Relaxed surfaces of Na3SbTeSe3 (R3m)

Miller indices refer to the conventional cell with roughly a = 10.6 Å, c = 6.7 Å. A slab's termination, or an adsorbate's site, needn't be the most stable one. Unless it was free, the lattice is the bulk crystal's, which may come from another functional.

A (02-21) slab (9 Na, 3 Sb, 9 Se and 3 Te atoms), relaxed in r2SCAN+rVV10 with the first 8 atoms held:
24
Lattice="7.5972 0 0 -0.3223 7.5904 0 0 0 25.3574" pbc="T T F"
Se 5.227 2.271 11.234
Te 2.142 5.229 11.202
Sb 3.785 3.654 12.714
Na -0.005 7.286 12.662
Na -0.051 3.482 12.879
Na 3.794 7.494 12.879
Se 2.425 2.152 14.155
Se 5.227 5.076 14.155
Te 5.911 1.616 7.268
Se 1.155 6.175 7.491
Sb 7.549 0.047 8.762
Na 3.86 3.582 9.043
Na -0.107 3.892 9.03
Na 3.382 7.532 9.03
Se 1.376 1.509 10.234
Se 5.826 6.152 10.234
Te 6.25 1.291 15.181
Se 1.488 5.856 15.298
Na 3.972 3.474 16.279
Sb -0.014 7.295 16.706
Na 0.227 3.58 16.777
Na 3.708 7.212 16.777
Se 1.772 1.233 18.007
Se 6.118 5.767 18.007

A (11-20) slab (9 Na, 3 Sb, 9 Se and 3 Te atoms), relaxed in r2SCAN+rVV10:
24
Lattice="6.4856 0 0 2.4136 6.4137 0 0 0 30.2906" pbc="T T F"
Na 6.855 4.823 7.681
Se 3.59 4.545 7.789
Te 3.501 0.616 9.754
Sb 4.272 3.218 9.783
Se 6.763 3.134 9.908
Na 0.304 0.172 10.026
Se 3.493 4.341 11.868
Na 6.682 4.943 12.298
Na 2.325 1.708 12.719
Se 5.71 1.206 13.113
Na 4.692 3.298 15.145
Te 1.449 3.849 15.145
Se 4.897 6.321 15.145
Sb 8.89 6.403 15.145
Se 5.71 1.206 17.177
Na 2.325 1.708 17.572
Na 6.682 4.943 17.993
Se 3.493 4.341 18.423
Na 0.304 0.172 20.265
Se 6.763 3.134 20.383
Te 3.501 0.616 20.536
Sb 4.272 3.218 20.508
Se 3.59 4.545 22.501
Na 6.855 4.823 22.609

A (02-21) slab (18 Na, 6 Sb, 18 Se and 6 Te atoms), relaxed in r2SCAN+rVV10 with the first 20 atoms held:
48
Lattice="7.5972 0 0 0.6446 15.1807 0 0 0 26.2282" pbc="T T F"
Se 2.37 2.271 11.234
Te 5.455 5.229 11.202
Se 2.692 9.862 11.234
Te 5.778 12.819 11.202
Sb 3.813 3.654 12.714
Na 7.602 7.286 12.662
Sb 4.135 11.244 12.714
Na 7.925 14.877 12.662
Na 7.649 3.482 12.879
Na 3.804 7.494 12.879
Na 7.971 11.073 12.879
Na 4.126 15.084 12.879
Se 5.172 2.152 14.155
Se 2.37 5.076 14.155
Se 5.494 9.743 14.155
Se 2.692 12.666 14.155
Te 1.334 1.279 14.994
Se 6.168 5.912 15.026
Te 1.657 8.869 14.994
Se 6.491 13.502 15.026
Te 1.808 1.849 7.326
Se 5.806 5.835 7.7
Sb 7.643 7.483 8.279
Sb 0.699 15.146 8.361
Na 7.468 3.731 9.027
Na 3.39 4.078 9.007
Na 4.189 11.31 9.124
Na 3.734 0.369 9.314
Na 4.046 7.491 9.372
Na 0.545 11.356 9.6
Se 6.387 9.15 9.812
Se 2.229 13.616 9.793
Se 1.459 6.229 10.056
Se 6.384 1.218 10.216
Na 3.631 3.428 16.132
Na 4.343 11.462 16.273
Na 7.289 3.567 16.467
Na 4.257 15.001 16.567
Sb 7.637 7.205 16.691
Sb 7.911 14.952 16.653
Na 4.003 6.993 16.808
Na 7.909 11.284 16.766
Se 2.559 9.471 17.277
Se 6.12 8.934 17.669
Se 1.978 13.434 17.762
Se 2.031 4.711 18.112
Se 5.139 1.997 18.256
Te 2.967 2.707 19.287

A (02-21) slab (18 Na, 6 Sb, 18 Se and 6 Te atoms), relaxed in r2SCAN+rVV10 with the first 20 atoms held:
48
Lattice="7.5972 0 0 0.6446 15.1807 0 0 0 26.2282" pbc="T T F"
Se 2.37 2.271 11.234
Te 5.455 5.229 11.202
Se 2.692 9.862 11.234
Te 5.778 12.819 11.202
Sb 3.813 3.654 12.714
Na 7.602 7.286 12.662
Sb 4.135 11.244 12.714
Na 7.925 14.877 12.662
Na 7.649 3.482 12.879
Na 3.804 7.494 12.879
Na 7.971 11.073 12.879
Na 4.126 15.084 12.879
Se 5.172 2.152 14.155
Se 2.37 5.076 14.155
Se 5.494 9.743 14.155
Se 2.692 12.666 14.155
Te 1.334 1.279 14.994
Se 6.168 5.912 15.026
Te 1.657 8.869 14.994
Se 6.491 13.502 15.026
Te 1.81 1.849 7.325
Se 5.795 5.834 7.682
Sb 7.635 7.479 8.265
Sb 0.701 15.15 8.363
Na 7.461 3.738 9.022
Na 3.391 4.082 9.013
Na 4.194 11.301 9.125
Na 3.733 0.365 9.322
Na 4.04 7.487 9.371
Na 0.544 11.349 9.603
Se 6.382 9.146 9.801
Se 2.227 13.612 9.785
Se 1.449 6.224 10.044
Se 6.383 1.224 10.212
Na 3.584 3.421 16.139
Na 4.353 11.479 16.272
Na 7.274 3.557 16.498
Na 4.26 15.006 16.567
Sb 7.633 7.207 16.689
Sb 7.918 14.948 16.665
Na 4.012 6.99 16.828
Na 7.908 11.283 16.773
Se 2.576 9.478 17.265
Se 6.114 8.934 17.667
Se 2.003 13.418 17.738
Se 2.017 4.763 18.137
Se 5.043 1.982 18.242
Te 2.903 2.729 19.307

A (10-11) slab (18 Na, 6 Sb, 18 Se and 6 Te atoms), relaxed in r2SCAN+rVV10 with the first 24 atoms held:
48
Lattice="7.5972 0 0 0 10.5137 0 0 0 31.246" pbc="T T F"
Se 6.224 0 12.147
Se 2.425 5.257 12.147
Na 0.317 2.478 12.885
Na 4.116 2.778 12.885
Na 4.116 7.735 12.885
Na 0.317 8.035 12.885
Te 2.464 0 13.358
Te 6.263 5.257 13.358
Sb 4.107 0 15.541
Se 5.55 2.025 15.514
Se 1.751 3.232 15.514
Sb 0.308 5.257 15.541
Se 1.751 7.282 15.514
Se 5.55 8.489 15.514
Na 0.271 0 15.779
Na 4.07 5.257 15.779
Se 2.747 0 17.623
Se 6.546 5.257 17.623
Na 4.438 2.478 18.361
Na 0.64 2.778 18.361
Na 0.64 7.735 18.361
Na 4.438 8.035 18.361
Te 6.585 0 18.834
Te 2.787 5.257 18.834
Te 6.235 0 7.792
Te 1.972 5.257 7.81
Na 7.464 2.86 8.009
Na 7.464 7.654 8.009
Se 5.214 3.288 10.023
Sb 3.685 5.257 9.964
Se 5.214 7.226 10.023
Sb 0.055 0 10.111
Na 3.883 0 10.082
Se 1.524 1.998 10.205
Se 1.524 8.516 10.205
Na 7.557 5.257 10.47
Na 0.193 5.257 20.686
Se 2.127 1.995 20.873
Se 2.127 8.519 20.873
Sb 0.673 0 20.955
Se 5.626 3.282 21.303
Sb 4.087 5.257 21.268
Se 5.626 7.232 21.303
Na 4.469 0 21.377
Se 2.294 5.257 23.049
Se 7.023 0 23.117
Na 0.508 2.795 23.089
Na 0.508 7.718 23.089

A (10-10) slab (12 Na, 4 Sb, 12 Se and 4 Te atoms), relaxed in r2SCAN+rVV10 with the first 16 atoms held:
32
Lattice="6.8528 0 0 0 10.5137 0 0 0 29.1251" pbc="T T F"
Na 4.713 2.778 11.703
Na 4.713 7.735 11.703
Se 0.823 2.025 12.138
Se 0.823 8.489 12.138
Se 3.107 5.257 12.61
Te 4.098 0 13.307
Sb 6.83 0 13.307
Na 0.145 5.257 13.48
Na 2.429 2.478 14.738
Na 2.429 8.035 14.738
Se 5.391 3.232 15.173
Se 5.391 7.282 15.173
Se 0.823 0 15.645
Te 1.814 5.257 16.342
Sb 4.545 5.257 16.342
Na 4.713 0 16.515
Na 4.763 5.257 7.901
Se 3.153 3.212 9.099
Se 3.153 7.301 9.099
Sb 2.277 5.257 10.261
Te 6.444 5.257 10.365
Na 2.179 0 10.507
Na 0.222 2.714 17.544
Na 0.222 7.8 17.544
Se 3.013 2.016 17.891
Se 3.013 8.498 17.891
Se 5.529 5.257 18.697
Sb 2.253 0 19.178
Te 6.394 0 19.862
Na 4.588 2.66 20.116
Na 4.588 7.853 20.116
Se 3.671 0 21.252

A (12-32) slab (15 Na, 5 Sb, 15 Se and 5 Te atoms), relaxed in r2SCAN+rVV10 with the first 14 atoms held:
40
Lattice="7.5972 0 0 -3.4763 11.854 0 0 0 26.8221" pbc="T T F"
Te 2.464 10.837 11.402
Se 5.227 2.845 11.821
Na 0.317 8.421 12.128
Na 4.116 8.155 12.266
Se 1.429 1.775 12.379
Se 2.425 5.615 12.757
Sb 4.107 11.845 13.338
Na 3.747 0.101 13.55
Te -1.334 6.175 13.831
Se -2.048 10.037 14.249
Na 4.116 3.758 14.556
Na 0.317 3.492 14.694
Se 1.751 8.966 14.807
Se 6.224 0.953 15.185
Se 1.958 11.173 7.798
Na -0.278 5.987 7.99
Sb 0.185 9.399 8.138
Te 2.771 3.61 8.491
Se 0.29 3.313 8.617
Na 3.824 9.078 8.877
Se 1.436 7.601 9.511
Na 0.191 0.636 9.585
Na 3.912 0.849 9.845
Se -1.318 10.336 10.016
Se 5.379 6.527 10.133
Sb 3.848 4.704 10.905
Na 0.005 4.563 11.258
Sb 0.174 7.321 15.83
Na 4.07 6.999 16.136
Te 2.36 1.551 16.526
Na -3.053 10.821 16.739
Na 0.655 10.847 16.777
Se 1.613 5.732 17.097
Se 5.423 4.206 17.157
Se -1.267 8.478 17.555
Na -0.405 2.099 18.023
Sb 3.741 2.909 18.507
Na 1.072 7.936 19.111
Te 2.665 10.741 19.133
Se 5.108 1.122 19.932
